Relaxed structures from a DFT study of C on B's site beside P on N's site in free-standing monolayer h-BN

They can include metastable forms and reference structures, such as a clean host or a free molecule. Learned potentials proposed many of the starting structures, and made any amorphous part.

A slab (B80CN80P, net moment 1 μB), relaxed in rev-vdW-DF2:
162
Lattice="22.5838 0 0 -11.2919 19.5581 0 0 0 16" pbc="T T F"
B 7.519 0 7.123
B 10.034 0 7.074
B 12.549 0 7.073
B 15.065 0 7.12
N 7.523 1.449 7.126
N 10.035 1.449 7.076
N 12.549 1.449 7.076
N 15.061 1.449 7.126
B 8.779 2.172 7.104
B 11.292 2.172 7.08
B 13.804 2.172 7.104
N 8.78 3.621 7.121
N 11.292 3.621 7.098
N 13.804 3.621 7.123
B 10.036 4.345 7.119
B 12.548 4.345 7.119
N 10.036 5.793 7.144
N 12.547 5.793 7.144
N -2.511 14.489 7.134
N 0 14.489 7.129
N 2.511 14.489 7.133
B -3.766 15.214 7.134
B -1.256 15.214 7.115
B 1.256 15.214 7.114
B 3.767 15.214 7.131
N -3.769 16.663 7.12
N -1.256 16.663 7.089
N 1.256 16.663 7.087
N 3.769 16.663 7.117
B -2.513 17.386 7.097
B 0 17.386 7.079
B 2.513 17.386 7.094
N -2.515 18.835 7.089
N 0 18.835 7.068
N 2.515 18.835 7.087
B 5.003 -0.001 7.248
B 17.581 -0.001 7.246
B 6.269 2.173 7.189
B 16.315 2.173 7.19
N 6.27 3.622 7.207
N 16.314 3.622 7.209
B 7.525 4.345 7.169
B 15.058 4.345 7.17
N 7.526 5.794 7.188
N 15.057 5.794 7.189
B 6.273 6.52 7.232
B 8.782 6.518 7.171
B 11.292 6.517 7.152
B 13.802 6.518 7.171
B 16.311 6.52 7.232
N 6.273 7.968 7.228
N 8.782 7.966 7.186
N 11.292 7.966 7.172
N 13.802 7.966 7.185
N 16.311 7.968 7.226
B -5.019 8.694 7.248
B 7.528 8.691 7.204
B 10.037 8.69 7.182
B 12.547 8.69 7.181
B 15.056 8.691 7.202
N -5.018 10.143 7.225
N 5.018 10.143 7.227
N 7.527 10.14 7.2
N 10.037 10.138 7.19
N 12.547 10.138 7.19
N 15.057 10.14 7.199
B -6.273 10.866 7.202
B -3.764 10.867 7.225
B -1.254 10.868 7.249
B 1.255 10.868 7.25
B 3.764 10.867 7.226
B 6.273 10.866 7.203
B 8.782 10.863 7.193
B 11.292 10.862 7.192
B 13.802 10.863 7.193
N -6.274 12.315 7.185
N -3.764 12.316 7.188
N -1.255 12.316 7.197
N 1.255 12.316 7.197
N 3.764 12.316 7.188
N 6.274 12.315 7.185
N 8.782 12.311 7.192
N 11.292 12.31 7.201
N 13.802 12.311 7.192
B -7.529 13.038 7.186
B -5.02 13.04 7.174
B -2.51 13.041 7.172
B 0 13.041 7.174
B 2.51 13.041 7.172
B 5.02 13.04 7.173
B 7.529 13.038 7.185
B 10.037 13.033 7.205
B 12.547 13.033 7.205
N -7.53 14.487 7.188
N -5.021 14.489 7.153
N 5.021 14.489 7.151
N 7.53 14.487 7.186
N 10.037 14.481 7.23
N 12.547 14.481 7.231
B -6.277 15.214 7.172
B 6.277 15.214 7.17
B 8.785 15.209 7.225
B 13.799 15.209 7.227
N -6.28 16.663 7.186
N 6.28 16.663 7.183
B -5.025 17.386 7.156
B 5.025 17.387 7.152
N -5.032 18.835 7.165
N 5.032 18.835 7.161
N 5.014 1.449 7.252
N 17.57 1.449 7.252
B 5.018 4.348 7.294
B 17.565 4.348 7.296
N 5.018 5.797 7.286
N 17.566 5.797 7.287
B -3.766 6.524 7.335
B 3.766 6.524 7.336
N -3.764 7.972 7.296
N 3.764 7.972 7.299
B -2.509 8.695 7.312
B 0 8.696 7.35
B 2.509 8.695 7.314
B 5.019 8.695 7.251
N -2.509 10.143 7.262
N 0 10.143 7.285
N 2.509 10.143 7.264
B 11.292 15.199 7.272
N -8.787 16.659 7.276
N 8.787 16.659 7.274
B -7.535 17.386 7.262
B 7.535 17.386 7.26
N -7.55 18.834 7.332
N 7.55 18.834 7.33
B 3.772 2.175 7.395
B 18.812 2.175 7.396
N 3.766 3.626 7.405
N 18.817 3.626 7.407
N -2.513 5.804 7.432
N 2.513 5.804 7.432
N -1.254 7.97 7.375
N 1.254 7.97 7.376
N 11.292 16.641 7.366
B 10.042 17.366 7.393
B 12.542 17.366 7.394
B -2.52 4.361 7.519
B 2.52 4.361 7.518
B -1.255 6.523 7.46
B 1.255 6.523 7.461
B -8.802 19.554 7.513
B 8.802 19.554 7.513
N 2.527 1.453 7.591
N 20.056 1.453 7.592
N 0 5.795 7.556
N -10.063 18.807 7.566
N 10.063 18.807 7.566
B 0 4.354 7.726
N -1.279 3.645 7.757
N 1.279 3.645 7.756
C 11.292 19.454 7.822
B 1.373 2.222 7.981
B 21.211 2.222 7.981
P 0 1.319 8.932

A slab (B80CN80P, charge -1), relaxed in rev-vdW-DF2:
162
Lattice="22.5838 0 0 -11.2919 19.5581 0 0 0 16" pbc="T T F"
B 10.035 -0.002 7.087
B 12.549 -0.002 7.081
N 7.525 1.447 7.133
N 10.036 1.447 7.089
N 12.548 1.448 7.086
N 15.059 1.447 7.127
B 8.778 2.17 7.107
B 11.292 2.171 7.086
B 13.806 2.17 7.106
N 8.78 3.62 7.104
N 11.292 3.621 7.088
N 13.803 3.621 7.11
B 7.521 4.343 7.128
B 10.035 4.344 7.092
B 12.549 4.344 7.097
B 15.062 4.343 7.141
N 7.525 5.794 7.116
N 10.036 5.795 7.089
N 12.547 5.795 7.097
N 15.058 5.794 7.137
B 6.268 6.517 7.136
B 8.779 6.518 7.095
B 11.292 6.519 7.09
B 13.804 6.519 7.113
N 6.271 7.968 7.11
N 8.781 7.969 7.086
N 11.292 7.969 7.088
N 13.802 7.969 7.108
N 16.312 7.968 7.143
B 5.015 8.691 7.119
B 7.525 8.693 7.091
B 10.036 8.695 7.085
B 12.547 8.695 7.097
B 15.058 8.694 7.121
N -5.018 10.142 7.13
N -2.508 10.14 7.143
N 0 10.14 7.143
N 2.508 10.14 7.118
N 5.018 10.141 7.092
N 7.527 10.143 7.082
N 10.037 10.144 7.087
N 12.547 10.144 7.1
N 15.056 10.143 7.115
B -6.273 10.869 7.12
B -3.763 10.865 7.126
B -1.254 10.864 7.128
B 1.254 10.864 7.115
B 3.763 10.865 7.093
B 6.273 10.869 7.083
B 8.782 10.871 7.087
B 11.292 10.873 7.099
B 13.802 10.871 7.111
N -6.274 12.317 7.119
N -3.763 12.314 7.11
N -1.254 12.313 7.098
N 1.254 12.313 7.085
N 3.764 12.314 7.075
N 6.274 12.317 7.08
N 8.782 12.318 7.098
N 11.292 12.319 7.117
N 13.801 12.318 7.123
B -7.53 13.047 7.13
B -5.019 13.041 7.115
B -2.509 13.038 7.099
B 0 13.038 7.084
B 2.509 13.038 7.074
B 5.019 13.041 7.077
B 7.53 13.048 7.097
B 12.546 13.05 7.138
B 10.037 13.05 7.125
N -5.018 14.488 7.12
N -2.509 14.487 7.091
N 0 14.486 7.071
N 2.509 14.487 7.066
N 5.019 14.489 7.083
N 7.53 14.494 7.121
B -6.275 15.218 7.15
B -3.765 15.213 7.109
B -1.255 15.211 7.079
B 1.255 15.211 7.066
B 3.765 15.213 7.077
B 6.276 15.218 7.116
N -3.764 16.66 7.117
N -1.255 16.66 7.078
N 1.255 16.66 7.066
N 3.764 16.66 7.088
N 6.274 16.662 7.147
B -2.512 17.384 7.098
B 0 17.384 7.072
B 2.512 17.384 7.079
B 5.023 17.386 7.13
N -2.511 18.833 7.101
N 0 18.833 7.075
N 2.512 18.833 7.086
B -3.772 19.555 7.134
B 3.772 19.556 7.12
N 5.016 1.446 7.237
N 17.568 1.446 7.233
B 6.264 2.168 7.178
B 16.32 2.168 7.178
N 6.27 3.62 7.171
N 16.314 3.62 7.181
B 5.01 4.341 7.228
B 17.573 4.341 7.242
N 5.016 5.794 7.189
N 17.567 5.795 7.212
B -3.759 6.515 7.236
B 3.758 6.515 7.214
B 16.315 6.517 7.162
N -3.762 7.968 7.188
N -1.253 7.966 7.233
N 1.253 7.966 7.222
N 3.762 7.967 7.16
B -5.016 8.691 7.152
B -2.506 8.689 7.188
B 0 8.689 7.202
B 2.506 8.689 7.166
N -7.53 14.494 7.152
N 10.037 14.493 7.163
N 12.547 14.492 7.175
B -8.787 15.229 7.19
B 8.787 15.229 7.169
B 11.292 15.228 7.202
N -8.786 16.673 7.249
N -6.273 16.662 7.177
N 8.787 16.673 7.231
B -7.533 17.391 7.243
B -5.023 17.385 7.157
B 7.533 17.392 7.222
N -5.023 18.832 7.171
N 5.024 18.832 7.151
B -6.289 19.553 7.241
B 6.289 19.553 7.228
N 3.764 3.622 7.334
N 18.82 3.622 7.342
N -2.508 5.795 7.316
N 2.508 5.795 7.302
B -1.251 6.513 7.323
B 1.251 6.513 7.314
N 11.292 16.66 7.283
B -10.047 17.408 7.338
B 10.047 17.408 7.331
N -7.537 18.831 7.313
N 7.537 18.831 7.299
B 3.757 2.166 7.352
B 18.826 2.166 7.352
B -2.504 4.342 7.417
B 2.503 4.342 7.409
N 0 5.792 7.411
N 2.522 1.45 7.528
N 20.062 1.449 7.523
N -10.065 18.843 7.457
N 10.065 18.843 7.452
B -8.802 19.554 7.464
B 8.802 19.554 7.456
C 0 0.04 7.555
N -1.266 3.629 7.623
N 1.266 3.629 7.622
B 0 4.34 7.589
B 1.323 2.189 7.881
B 21.26 2.188 7.88
P -0.001 1.278 8.934
